Relaxed structures from a DFT study of an ordered monolayer of the phosphonic acid C10H6F17O3P (R-PO(OH)2 → RPO3H* + H*, R = 1H,1H,2H,2H-perfluorodecyl, H* on a surface anion) on bare Cu2O(111)

They can include metastable forms, forms that only their symmetry keeps from distorting, and reference structures, such as a clean host or a free molecule. Many lattices were held, and may come from another functional. Learned potentials proposed many of the starting structures, and made any amorphous part.

A slab (10 C, 16 Cu, 17 F, 6 H, 11 O and 1 P atoms), relaxed in rev-vdW-DF2 with the first 12 atoms held:
61
Lattice="2.9912 -5.1809 0 2.9912 5.1809 0 0 0 42" pbc="T T F"
O 3.5 1.739 1
Cu 1.951 -2.578 1.627
Cu 3.378 0.077 1.687
Cu 2.124 2.662 1.716
O 3.496 -1.709 2.111
Cu 0.98 -0.497 2.224
O 2.842 -4.786 3.472
Cu 3.041 -1.505 3.914
Cu 1.334 1.229 4.211
Cu 4.325 1.218 4.158
Cu 2.772 3.872 4.253
O 2.842 2.11 4.836
O 2.775 -1.353 5.787
Cu 1.294 -0.491 6.549
Cu 4.261 -0.494 6.547
Cu 2.778 -3.058 6.567
Cu 2.79 2.093 6.671
O 2.776 -4.803 7.253
O 2.771 2.095 8.509
Cu 1.345 -2.204 8.951
Cu 2.782 0.313 8.974
Cu 4.254 -2.223 9.136
Cu 5.791 0.322 9.114
O 2.764 -1.35 9.833
H 2.502 -1.194 10.84
O 5.723 0.315 10.968
O 2.599 3.099 11.722
P 3.303 4.539 12.02
O 1.817 -0.811 12.108
H 3.105 2.337 12.073
H 2.952 -3.153 13.262
H 4.475 -0.146 13.425
C 5.567 -0.121 13.585
C 3.038 -3.915 14.056
H 2.816 4.297 14.342
H 1.097 1.23 14.387
F 3.869 1.972 14.765
F 2.537 -1.134 15.125
C 2.169 -3.477 15.222
C 2.679 -2.203 15.975
F 5.048 0.685 16.14
F 4.012 -2.375 16.227
F 3.608 3.421 17.07
F 2.212 0.49 17.235
C 1.954 -1.882 17.332
C 2.446 -0.577 18.058
F 2.149 -2.93 18.182
F 3.787 -0.692 18.274
F 0.405 -0.166 19.226
C 1.745 -0.3 19.441
F 2.052 2.072 19.379
C 2.261 0.988 20.185
F 1.961 -1.371 20.26
F 3.6 0.856 20.411
F 3.222 -3.73 21.366
F 4.952 -1.535 21.581
C 1.567 1.266 21.563
C 2.102 2.526 22.326
F 1.752 0.194 22.389
F 3.402 2.379 22.659
F 4.37 -2.511 23.46

A slab (10 C, 16 Cu, 17 F, 6 H, 11 O and 1 P atoms), relaxed in rev-vdW-DF2 with the first 12 atoms held:
61
Lattice="2.9912 -5.1809 0 2.9912 5.1809 0 0 0 42" pbc="T T F"
O 3.5 1.739 1
Cu 1.951 -2.578 1.627
Cu 3.378 0.077 1.687
Cu 2.124 2.662 1.716
O 3.496 -1.709 2.111
Cu 0.98 -0.497 2.224
O 2.842 -4.786 3.472
Cu 3.041 -1.505 3.914
Cu 1.334 1.229 4.211
Cu 4.325 1.218 4.158
Cu 2.772 3.872 4.253
O 2.842 2.11 4.836
O 2.776 -1.347 5.788
Cu 4.261 -0.49 6.542
Cu 2.778 -3.049 6.568
Cu 1.3 -0.488 6.555
Cu 2.801 2.1 6.669
O 2.778 -4.799 7.236
O 2.788 2.115 8.505
Cu 1.349 -2.181 8.963
Cu 2.783 0.378 9.136
Cu 5.719 0.371 9.088
Cu 4.289 -2.204 9.153
O 2.786 -1.359 9.874
H 2.584 -1.341 10.846
O 5.595 0.424 10.936
O 2.016 1.3 11.538
P 0.798 0.51 11.917
H 3.576 3.467 12.08
O 1.304 -1.046 12.173
H 4.205 -0.088 13.223
H 2.643 -3.125 13.291
C 3.063 -4.129 13.482
C 4.974 0.091 13.994
H 0.884 1.165 14.216
H 5.425 -0.874 14.277
F 3.46 1.725 14.842
F 2.395 -0.777 15.085
C 4.273 0.662 15.213
C 3.389 -0.392 15.957
F 5.192 1.159 16.111
F 4.173 -1.483 16.212
F 1.95 1.164 17.028
F 0.835 -1.364 17.188
C 2.733 0.079 17.3
C 1.856 -1.007 18.025
F 3.731 0.453 18.153
F 2.636 -2.097 18.267
F 0.447 0.554 19.157
F 2.328 3.199 19.305
C 1.236 -0.533 19.392
C 3.364 3.555 20.123
F 2.255 -0.172 20.226
F 4.143 2.459 20.353
F 4.932 -0.099 21.292
F 3.872 -2.682 21.484
C 2.76 4.011 21.495
C 1.921 2.917 22.24
F 0.78 -0.803 22.336
F 2.685 1.852 22.562
F 4.426 -1.719 23.378

A slab (10 C, 16 Cu, 17 F, 6 H, 11 O and 1 P atoms), relaxed in rev-vdW-DF2 with the first 12 atoms held:
61
Lattice="2.9912 -5.1809 0 2.9912 5.1809 0 0 0 42" pbc="T T F"
O 3.5 1.739 1
Cu 1.951 -2.578 1.627
Cu 3.378 0.077 1.687
Cu 2.124 2.662 1.716
O 3.496 -1.709 2.111
Cu 0.98 -0.497 2.224
O 2.842 -4.786 3.472
Cu 3.041 -1.505 3.914
Cu 1.334 1.229 4.211
Cu 4.325 1.218 4.158
Cu 2.772 3.872 4.253
O 2.842 2.11 4.836
O 2.774 -1.343 5.787
Cu 1.293 -0.48 6.547
Cu 4.264 -0.488 6.549
Cu 2.786 -3.052 6.569
Cu 2.808 2.077 6.669
O 2.778 -4.799 7.265
O 2.78 2.109 8.506
Cu 1.334 -2.158 8.92
Cu 4.229 -2.162 8.928
Cu 2.786 0.374 9.109
Cu 5.752 0.388 9.132
O 2.78 -1.35 9.775
H 2.798 -1.688 10.797
O 5.783 0.312 10.993
P 2.34 -3.857 12.05
O 2.843 -2.426 11.982
O 3.706 1.307 12.004
H 3.324 2.192 12.17
H 2.319 3.755 13.31
C 2.858 -4.5 13.648
H 0.966 0.606 13.568
C 5.255 -0.658 14.099
H 2.637 -3.715 14.388
H 4.193 -0.553 14.37
F 1.371 -1.398 14.948
F 2.807 1.694 15.21
C 3.049 4.052 15.312
C 2.506 2.766 16.02
F 4.135 -2.326 16.114
F 0.104 -0.114 16.245
F 2.999 0.139 17.378
F 4.449 2.576 17.392
C 3.082 2.533 17.462
C 2.681 1.2 18.177
F 2.631 3.556 18.24
F 1.331 1.217 18.381
F 4.684 0.597 19.338
C 3.401 1.003 19.569
F 2.375 -1.142 19.742
F 3.431 2.184 20.243
C 2.701 -0.05 20.491
F 1.554 0.503 20.989
F 4.395 -1.542 21.259
C 3.598 -0.527 21.692
F 4.39 0.497 22.126
F 1.828 -1.91 22.532
C 2.787 -1.042 22.926
F 2.211 -0.015 23.587
F 3.63 -1.678 23.77

A slab (20 C, 48 Cu, 34 F, 12 H, 30 O and 2 P atoms), relaxed in rev-vdW-DF2 with the first 36 atoms held:
146
Lattice="8.9736 5.1809 0 0 10.3618 0 0 0 42" pbc="T T F"
O 0.509 6.92 1
O 6.491 6.92 1
O 3.5 12.101 1
Cu 1.951 7.784 1.627
Cu 7.934 7.784 1.627
Cu 4.942 12.965 1.627
Cu 2.124 2.662 1.716
Cu 0.387 5.258 1.687
Cu 6.369 5.258 1.687
Cu 5.116 7.843 1.716
Cu 3.378 10.439 1.687
Cu 8.107 13.024 1.716
O 0.505 3.472 2.111
O 3.496 8.653 2.111
O 6.487 13.834 2.111
Cu 3.972 4.684 2.224
Cu 0.98 9.865 2.224
Cu 6.963 9.865 2.224
O 2.842 5.576 3.472
O 8.824 5.576 3.472
O 5.833 10.757 3.472
Cu 0.05 3.676 3.914
Cu 6.032 3.676 3.914
Cu 3.041 8.857 3.914
Cu 1.334 1.229 4.211
Cu 1.334 6.399 4.158
Cu 4.325 6.41 4.211
Cu 7.316 6.399 4.158
Cu 4.325 11.579 4.158
Cu 7.316 11.591 4.211
Cu 2.772 3.872 4.253
Cu 5.763 9.053 4.253
Cu 8.754 14.234 4.253
O 2.842 2.11 4.836
O 5.833 7.291 4.836
O 8.824 12.472 4.836
O 5.72 3.848 5.738
O 2.762 8.986 5.764
O 8.72 9.04 5.759
Cu 1.241 4.685 6.537
Cu 8.724 7.328 6.504
Cu 1.296 9.874 6.511
Cu 4.228 9.874 6.519
Cu 7.243 9.904 6.514
Cu 4.263 4.642 6.613
Cu 7.216 4.654 6.551
Cu 2.783 7.289 6.57
Cu 5.727 12.562 6.64
Cu 2.789 2.124 6.695
Cu 5.753 7.295 6.702
Cu 8.788 12.461 6.677
O 8.739 5.574 7.138
O 2.757 5.534 7.241
O 5.729 10.772 7.184
O 2.788 2.19 8.538
O 8.717 12.48 8.499
Cu 5.777 5.264 8.608
O 5.69 7.183 8.566
Cu 7.047 13.533 8.692
Cu 4.467 3.218 8.813
Cu 1.175 2.993 8.945
Cu 1.314 8.195 8.91
Cu 2.752 10.745 8.945
Cu 8.687 10.668 8.877
Cu 8.601 5.495 8.982
Cu 7.221 8.112 9.025
Cu 4.163 8.159 8.979
Cu 5.75 10.976 9.02
Cu 2.674 5.548 9.096
O 2.734 9.07 9.642
O 8.677 9.002 9.689
O 7.16 13.452 10.725
O 4.643 3.189 10.847
O 5.819 11.256 10.845
O 8.45 5.285 10.864
O 2.48 5.735 10.926
H 7.961 14.753 10.996
H 8.967 9.424 11.094
H 0.335 10.416 11.33
P 5.903 12.734 11.277
H 3.43 3.383 11.661
O 0.332 4.68 11.99
P 1.87 4.93 12.071
O 2.581 3.541 12.244
H 3.166 7.666 12.932
H 6.196 4.541 13.033
H 4.2 6.236 13.068
C 5.987 12.707 13.085
F 8.688 13.834 13.087
H 6.695 11.908 13.359
H 4.997 12.385 13.447
C 3.352 6.762 13.534
C 2.088 5.883 13.588
C 6.375 3.695 13.719
H 1.192 6.502 13.737
F 8.12 6.061 13.763
C 7.831 14.099 14.145
F 5.94 7.782 14.206
H 2.133 5.159 14.418
F 4.414 9.383 14.407
F 1.592 9.948 14.484
F 1.627 2.129 14.647
H 5.778 3.882 14.623
C 8.224 5.115 14.755
C 3.777 7.155 14.936
C 4.905 8.237 14.98
F 8.086 13.124 15.087
C 0.672 10.419 15.378
F 7.4 9.666 15.495
F 4.255 6.034 15.601
C 1.074 1.54 15.748
F 7.31 5.389 15.734
F 2.701 7.618 15.66
F 3.779 3.064 16.08
F 8.936 7.422 16.102
F 5.717 10.958 16.136
C 5.467 8.587 16.408
C 6.434 9.835 16.445
F 0.708 9.649 16.503
F 3.038 11.01 16.735
C 2.094 1.61 16.934
F 1.935 4.003 16.888
F 6.153 7.504 16.875
F 8.956 11.301 16.952
C 2.834 2.99 17.069
F 4.42 8.826 17.246
F 5.485 4.39 17.687
F 7.215 12.454 17.728
C 7.12 10.066 17.846
C 8.008 11.361 17.933
F 1.425 1.349 18.093
F 7.914 8.996 18.136
F 3.754 5.573 18.364
C 3.54 3.188 18.454
F 1.567 7.748 18.472
C 4.465 4.444 18.57
F 4.305 12.446 18.708
F 6.135 10.154 18.788
C 8.744 11.558 19.302
F 8.791 13.969 19.309
F 2.592 3.306 19.425
C 0.606 7.697 19.419
F 0.635 5.342 19.505
F 4.981 4.476 19.819
F 7.822 11.573 20.309
F 1.197 7.714 20.636

A slab (20 C, 48 Cu, 34 F, 12 H, 30 O and 2 P atoms), relaxed in rev-vdW-DF2 with the first 36 atoms held:
146
Lattice="8.9736 5.1809 0 0 10.3618 0 0 0 42" pbc="T T F"
O 0.509 6.92 1
O 6.491 6.92 1
O 3.5 12.101 1
Cu 1.951 7.784 1.627
Cu 7.934 7.784 1.627
Cu 4.942 12.965 1.627
Cu 2.124 2.662 1.716
Cu 0.387 5.258 1.687
Cu 6.369 5.258 1.687
Cu 5.116 7.843 1.716
Cu 3.378 10.439 1.687
Cu 8.107 13.024 1.716
O 0.505 3.472 2.111
O 3.496 8.653 2.111
O 6.487 13.834 2.111
Cu 3.972 4.684 2.224
Cu 0.98 9.865 2.224
Cu 6.963 9.865 2.224
O 2.842 5.576 3.472
O 8.824 5.576 3.472
O 5.833 10.757 3.472
Cu 0.05 3.676 3.914
Cu 6.032 3.676 3.914
Cu 3.041 8.857 3.914
Cu 1.334 1.229 4.211
Cu 1.334 6.399 4.158
Cu 4.325 6.41 4.211
Cu 7.316 6.399 4.158
Cu 4.325 11.579 4.158
Cu 7.316 11.591 4.211
Cu 2.772 3.872 4.253
Cu 5.763 9.053 4.253
Cu 8.754 14.234 4.253
O 2.842 2.11 4.836
O 5.833 7.291 4.836
O 8.824 12.472 4.836
O 5.801 3.832 5.761
O 2.765 9.049 5.766
O 8.668 8.993 5.764
Cu 4.294 4.639 6.51
Cu 1.217 4.682 6.458
Cu 2.804 7.323 6.512
Cu 8.702 7.276 6.539
Cu 7.214 9.896 6.525
Cu 7.279 4.691 6.555
Cu 1.297 9.914 6.573
Cu 4.231 9.898 6.574
Cu 5.732 12.498 6.584
Cu 2.802 2.121 6.685
Cu 5.733 7.112 6.683
Cu 8.86 12.54 6.681
O 2.776 5.534 7.099
O 8.749 5.565 7.327
O 5.738 10.751 7.306
O 2.764 2.219 8.52
O 5.627 6.875 8.532
O 8.849 12.62 8.518
Cu 7.058 13.43 8.481
Cu 1.118 3.08 8.675
Cu 4.473 3.235 8.666
Cu 8.687 10.797 8.783
Cu 2.48 5.439 8.923
Cu 7.09 7.947 8.904
Cu 1.457 8.308 8.929
Cu 2.843 10.765 8.912
Cu 4.206 7.998 8.979
Cu 5.922 11.235 9.104
Cu 0.05 0.685 9.177
Cu 6.184 5.271 9.301
O 8.497 9.041 9.438
O 2.93 9.102 9.655
O 6.921 14.236 10.381
H 8.751 9.02 10.457
O 4.486 3.287 10.739
O 1.983 5.487 10.686
O 6.261 11.786 10.876
O 0.329 1.026 11.073
P 5.925 13.266 11.149
H 0.46 1.98 11.387
H 1.056 10.856 11.459
O 0.485 3.663 11.738
H 3.507 3.684 11.855
P 1.597 4.701 11.948
H 2.247 7.49 12.063
H 7.177 5.171 12.502
H 5.406 5.337 12.529
F 2.666 9.954 12.541
O 2.876 4.033 12.587
H 0.082 6.295 12.826
C 6.14 13.672 12.899
C 6.261 4.837 13.014
C 1.093 5.973 13.13
C 2.088 7.147 13.099
H 7.041 13.173 13.284
F 0.385 8.789 13.439
H 5.268 13.286 13.45
H 3.063 6.833 13.504
F 5.935 7.541 13.677
F 1.904 1.489 13.874
F 8.038 6.887 13.941
C 1.614 8.333 13.911
C 2.581 9.548 13.856
H 1.022 5.522 14.13
F 3.819 9.104 14.22
C 6.315 5.336 14.442
C 6.782 6.825 14.486
C 2.174 10.823 14.731
F 7.24 9.627 14.838
F 5.07 5.272 15.046
F 4.429 11.513 14.985
F 7.174 4.575 15.201
F 1.452 7.991 15.234
F 1.046 10.561 15.449
F 2.727 3.224 15.694
C 3.298 11.272 15.724
F 8.952 8.566 15.767
C 6.827 7.512 15.89
C 7.624 8.86 15.902
F 0.103 5.996 16.339
F 5.548 7.76 16.306
C 2.982 2.204 16.563
F 3.52 10.24 16.587
F 5.247 13.275 16.749
F 7.432 6.669 16.773
F 6.312 10.474 17.074
C 7.427 9.705 17.22
F 1.876 1.964 17.327
C 4.148 2.654 17.515
C 8.649 10.636 17.52
F 3.436 4.95 17.58
F 7.694 12.793 17.83
F 0.671 4.686 18.046
F 1.567 7.577 18.147
F 7.248 8.871 18.283
C 3.85 3.925 18.381
F 6.048 4.909 18.387
F 4.428 11.995 18.378
C 8.361 11.816 18.504
C 0.673 7.285 19.119
C 5.071 4.461 19.202
F 2.866 3.623 19.276
F 7.583 11.37 19.535
F 0.322 8.43 19.746
F 5.575 3.504 20.012
F 4.641 5.492 19.966
F 1.252 6.462 20.018

A slab (10 C, 32 Cu, 17 F, 6 H, 19 O and 1 P atoms), relaxed in rev-vdW-DF2 with the first 24 atoms held:
85
Lattice="0 10.3618 0 -5.9824 0 0 0 0 42" pbc="T T F"
O -2.482 1.739 1
O -5.474 6.92 1
Cu -1.04 2.603 1.627
Cu -4.031 7.784 1.627
Cu -2.604 0.077 1.687
Cu -3.858 2.662 1.716
Cu -5.595 5.258 1.687
Cu -0.867 7.843 1.716
O -5.477 3.472 2.111
O -2.486 8.653 2.111
Cu -2.011 4.684 2.224
Cu -5.002 9.865 2.224
O -0.15 0.395 3.472
O -3.141 5.576 3.472
Cu -5.933 3.676 3.914
Cu -2.941 8.857 3.914
Cu -4.649 1.229 4.211
Cu -1.657 1.218 4.158
Cu -4.649 6.399 4.158
Cu -1.658 6.41 4.211
Cu -3.211 3.872 4.253
Cu -0.219 9.053 4.253
O -3.14 2.11 4.836
O -0.149 7.291 4.836
O -0.315 3.834 5.758
O -3.168 9.036 5.773
Cu -0.239 2.105 6.455
Cu -4.822 4.718 6.491
Cu -1.79 4.711 6.494
Cu -3.228 7.326 6.513
Cu -4.643 9.885 6.516
Cu -1.66 9.884 6.473
Cu -3.371 2.098 6.703
Cu -0.176 7.39 6.674
O -0.159 0.384 7.175
O -3.304 5.581 7.161
O -0.196 7.488 8.513
O -3.652 2.138 8.573
Cu -0.36 5.623 8.739
Cu -0.93 0.863 8.845
Cu -3.524 5.535 8.992
Cu -4.59 8.301 9.016
Cu -1.7 8.466 9.002
Cu -5.237 3.019 9.074
Cu -2.095 3.061 9.058
Cu -3.349 0.421 9.237
O -0.668 4.044 9.69
O -3.179 9.078 9.923
O -3.694 5.427 10.834
H -1.016 4.964 10.971
H -3.016 8.21 11.23
O -1.246 5.727 11.631
P -2.772 6.043 11.875
F -2.147 3.038 12.03
F -0.496 1.053 12.056
O -2.923 7.589 12.056
F -2.369 0.04 12.696
F -0.174 8.889 12.812
C -1.215 0.611 13.137
F -3.789 2.491 13.397
C -2.487 2.937 13.365
H -4.293 5.079 13.43
C -3.238 5.39 13.504
C -0.29 9.857 13.77
F -5.044 0.043 13.989
C -1.585 1.835 14.028
H -1.295 4.567 14.017
C -2.351 4.272 14.066
H -3.195 6.239 14.2
F -0.41 2.412 14.445
F -0.476 6.846 14.598
F -2.084 8.893 15.031
F -2.252 1.387 15.14
H -2.601 4.104 15.126
F -4.642 8.007 15.128
C -0.751 9.171 15.098
C -5.966 7.836 15.404
F -0.522 10.028 16.139
F -0.459 4.995 16.576
F -4.36 5.707 16.652
C -0.107 7.361 16.892
C -5.609 5.893 17.148
F -1.414 7.437 17.284
F -5.334 8.17 17.684
F -5.584 5.666 18.477

A slab (10 C, 32 Cu, 17 F, 6 H, 19 O and 1 P atoms), relaxed in rev-vdW-DF2 with the first 24 atoms held:
85
Lattice="0 10.3618 0 -5.9824 0 0 0 0 42" pbc="T T F"
O -2.482 1.739 1
O -5.474 6.92 1
Cu -1.04 2.603 1.627
Cu -4.031 7.784 1.627
Cu -2.604 0.077 1.687
Cu -3.858 2.662 1.716
Cu -5.595 5.258 1.687
Cu -0.867 7.843 1.716
O -5.477 3.472 2.111
O -2.486 8.653 2.111
Cu -2.011 4.684 2.224
Cu -5.002 9.865 2.224
O -0.15 0.395 3.472
O -3.141 5.576 3.472
Cu -5.933 3.676 3.914
Cu -2.941 8.857 3.914
Cu -4.649 1.229 4.211
Cu -1.657 1.218 4.158
Cu -4.649 6.399 4.158
Cu -1.658 6.41 4.211
Cu -3.211 3.872 4.253
Cu -0.219 9.053 4.253
O -3.14 2.11 4.836
O -0.149 7.291 4.836
O -0.196 3.81 5.781
O -3.245 9.025 5.769
Cu -4.756 9.904 6.441
Cu -0.231 2.109 6.547
Cu -4.69 4.692 6.491
Cu -1.665 4.687 6.514
Cu -3.187 7.312 6.5
Cu -1.743 9.851 6.507
Cu -3.197 1.944 6.694
Cu -0.09 7.308 6.674
O -0.271 0.378 7.217
O -3.175 5.569 7.16
O -5.98 7.289 8.515
O -3.212 1.801 8.562
Cu -0.082 5.443 8.763
Cu -1.703 2.821 8.921
Cu -3.218 5.306 8.986
Cu -5.651 10.254 8.962
Cu -4.731 2.719 9.083
Cu -1.503 8.185 9.105
Cu -4.444 8.081 9.183
Cu -3.148 0.075 9.259
O -0.22 3.741 9.604
O -2.971 8.773 10.027
H -0.415 4.17 10.553
O -3.311 4.963 10.787
H -2.728 7.63 11.437
O -0.838 5.214 11.525
F -5.858 0.411 11.849
P -2.302 5.462 11.847
F -1.538 2.4 11.854
O -2.587 6.993 12.194
F -5.626 8.223 12.537
F -1.759 9.787 12.498
C -0.591 10.324 12.94
F -3.151 1.778 13.221
C -1.866 2.272 13.195
H -3.78 4.276 13.33
C -2.754 4.666 13.423
C -5.669 9.165 13.526
F -4.412 9.657 13.709
C -0.928 1.189 13.836
H -0.74 3.957 13.818
C -1.773 3.597 13.918
F -5.726 1.777 14.197
H -2.779 5.47 14.172
F -5.741 6.233 14.176
F -1.489 8.303 14.855
C -0.138 8.494 14.87
F -1.552 0.752 14.977
H -1.957 3.39 14.985
C -5.434 7.116 15.169
F -4.081 7.309 15.196
F -5.092 4.239 15.907
F -5.796 9.349 15.887
F -1.197 6.082 16.422
C -5.865 6.446 16.519
C -5.061 5.157 16.903
F -3.773 5.449 17.18
F -5.725 7.318 17.556
F -5.627 4.613 18.003

A slab (10 C, 32 Cu, 17 F, 6 H, 19 O and 1 P atoms), relaxed in rev-vdW-DF2 with the first 24 atoms held:
85
Lattice="0 10.3618 0 -5.9824 0 0 0 0 42" pbc="T T F"
O -2.482 1.739 1
O -5.474 6.92 1
Cu -1.04 2.603 1.627
Cu -4.031 7.784 1.627
Cu -2.604 0.077 1.687
Cu -3.858 2.662 1.716
Cu -5.595 5.258 1.687
Cu -0.867 7.843 1.716
O -5.477 3.472 2.111
O -2.486 8.653 2.111
Cu -2.011 4.684 2.224
Cu -5.002 9.865 2.224
O -0.15 0.395 3.472
O -3.141 5.576 3.472
Cu -5.933 3.676 3.914
Cu -2.941 8.857 3.914
Cu -4.649 1.229 4.211
Cu -1.657 1.218 4.158
Cu -4.649 6.399 4.158
Cu -1.658 6.41 4.211
Cu -3.211 3.872 4.253
Cu -0.219 9.053 4.253
O -3.14 2.11 4.836
O -0.149 7.291 4.836
O -0.187 3.835 5.784
O -3.25 9.006 5.77
Cu -4.759 9.898 6.432
Cu -0.225 2.13 6.535
Cu -4.693 4.698 6.539
Cu -1.662 4.692 6.528
Cu -3.184 7.294 6.507
Cu -1.744 9.846 6.487
Cu -3.184 1.936 6.682
Cu -0.107 7.31 6.682
O -0.277 0.393 7.188
O -3.171 5.56 7.192
O -3.181 1.78 8.54
O -0.024 7.314 8.522
Cu -1.679 2.809 8.889
Cu -5.678 10.216 8.925
Cu -4.712 2.685 9.015
Cu -2.964 5.386 9.016
Cu -0.026 5.523 9.077
Cu -1.513 8.184 9.197
Cu -3.163 0.069 9.271
Cu -4.487 8.099 9.255
O -0.184 3.687 9.642
O -2.996 8.797 10.09
H -0.284 3.742 10.619
O -2.792 5.195 10.84
O -5.196 6.082 11.159
H -3.074 7.931 11.628
P -3.826 5.882 11.77
F -0.345 1.13 11.918
F -2.915 2.628 12.102
F -0.941 3.653 12.349
O -3.201 7.238 12.345
F -2.21 0.091 12.514
F -0.042 8.968 12.73
C -1.088 0.69 12.993
C -2.047 3.148 13.037
H -4.683 4.07 13.049
C -3.956 4.864 13.274
C -0.193 9.947 13.671
F -4.953 0.127 13.94
C -1.506 1.932 13.855
C -2.677 4.258 13.873
H -1.903 5.026 14.017
H -4.42 5.507 14.035
F -0.539 6.954 14.539
F -0.43 2.362 14.593
F -2.481 1.518 14.725
F -2.085 9.044 14.819
H -2.919 3.848 14.866
C -0.755 9.29 14.975
F -4.689 8.053 15.136
C -0.048 7.94 15.35
F -0.585 10.175 16.007
F -0.817 5.179 16.568
F -4.664 5.706 16.671
C -0.264 7.51 16.842
C -5.9 6.013 17.139
F -1.57 7.702 17.192
F -5.453 8.277 17.642
F -5.919 5.814 18.473

A slab (32 Cu and 16 O atoms), relaxed in rev-vdW-DF2 with the first 24 atoms held:
48
Lattice="0 10.3618 0 -5.9824 0 0 0 0 42" pbc="T T F"
O -2.482 1.739 1
O -5.474 6.92 1
Cu -1.04 2.603 1.627
Cu -4.031 7.784 1.627
Cu -2.604 0.077 1.687
Cu -3.858 2.662 1.716
Cu -5.595 5.258 1.687
Cu -0.867 7.843 1.716
O -5.477 3.472 2.111
O -2.486 8.653 2.111
Cu -2.011 4.684 2.224
Cu -5.002 9.865 2.224
O -0.15 0.395 3.472
O -3.141 5.576 3.472
Cu -5.933 3.676 3.914
Cu -2.941 8.857 3.914
Cu -4.649 1.229 4.211
Cu -1.657 1.218 4.158
Cu -4.649 6.399 4.158
Cu -1.658 6.41 4.211
Cu -3.211 3.872 4.253
Cu -0.219 9.053 4.253
O -3.14 2.11 4.836
O -0.149 7.291 4.836
O -0.286 3.876 5.749
O -3.288 9.034 5.752
Cu -0.242 2.106 6.352
Cu -4.723 4.744 6.363
Cu -1.764 9.877 6.429
Cu -1.779 4.721 6.488
Cu -3.273 7.322 6.504
Cu -4.76 9.911 6.5
Cu -3.465 2.193 6.698
Cu -0.358 7.323 6.684
O -0.29 0.406 7.162
O -3.26 5.591 7.209
Cu -1.403 1.27 8.449
O -4.034 2.392 8.511
O -0.59 7.424 8.538
Cu -4.385 5.568 8.762
Cu -4.953 8.246 8.943
Cu -2.115 8.419 8.924
Cu -3.738 0.599 8.959
Cu -5.598 3.258 9.076
Cu -2.531 3.281 9.153
Cu -0.792 5.694 9.156
O -3.58 9.262 9.58
O -1.06 4.054 9.889
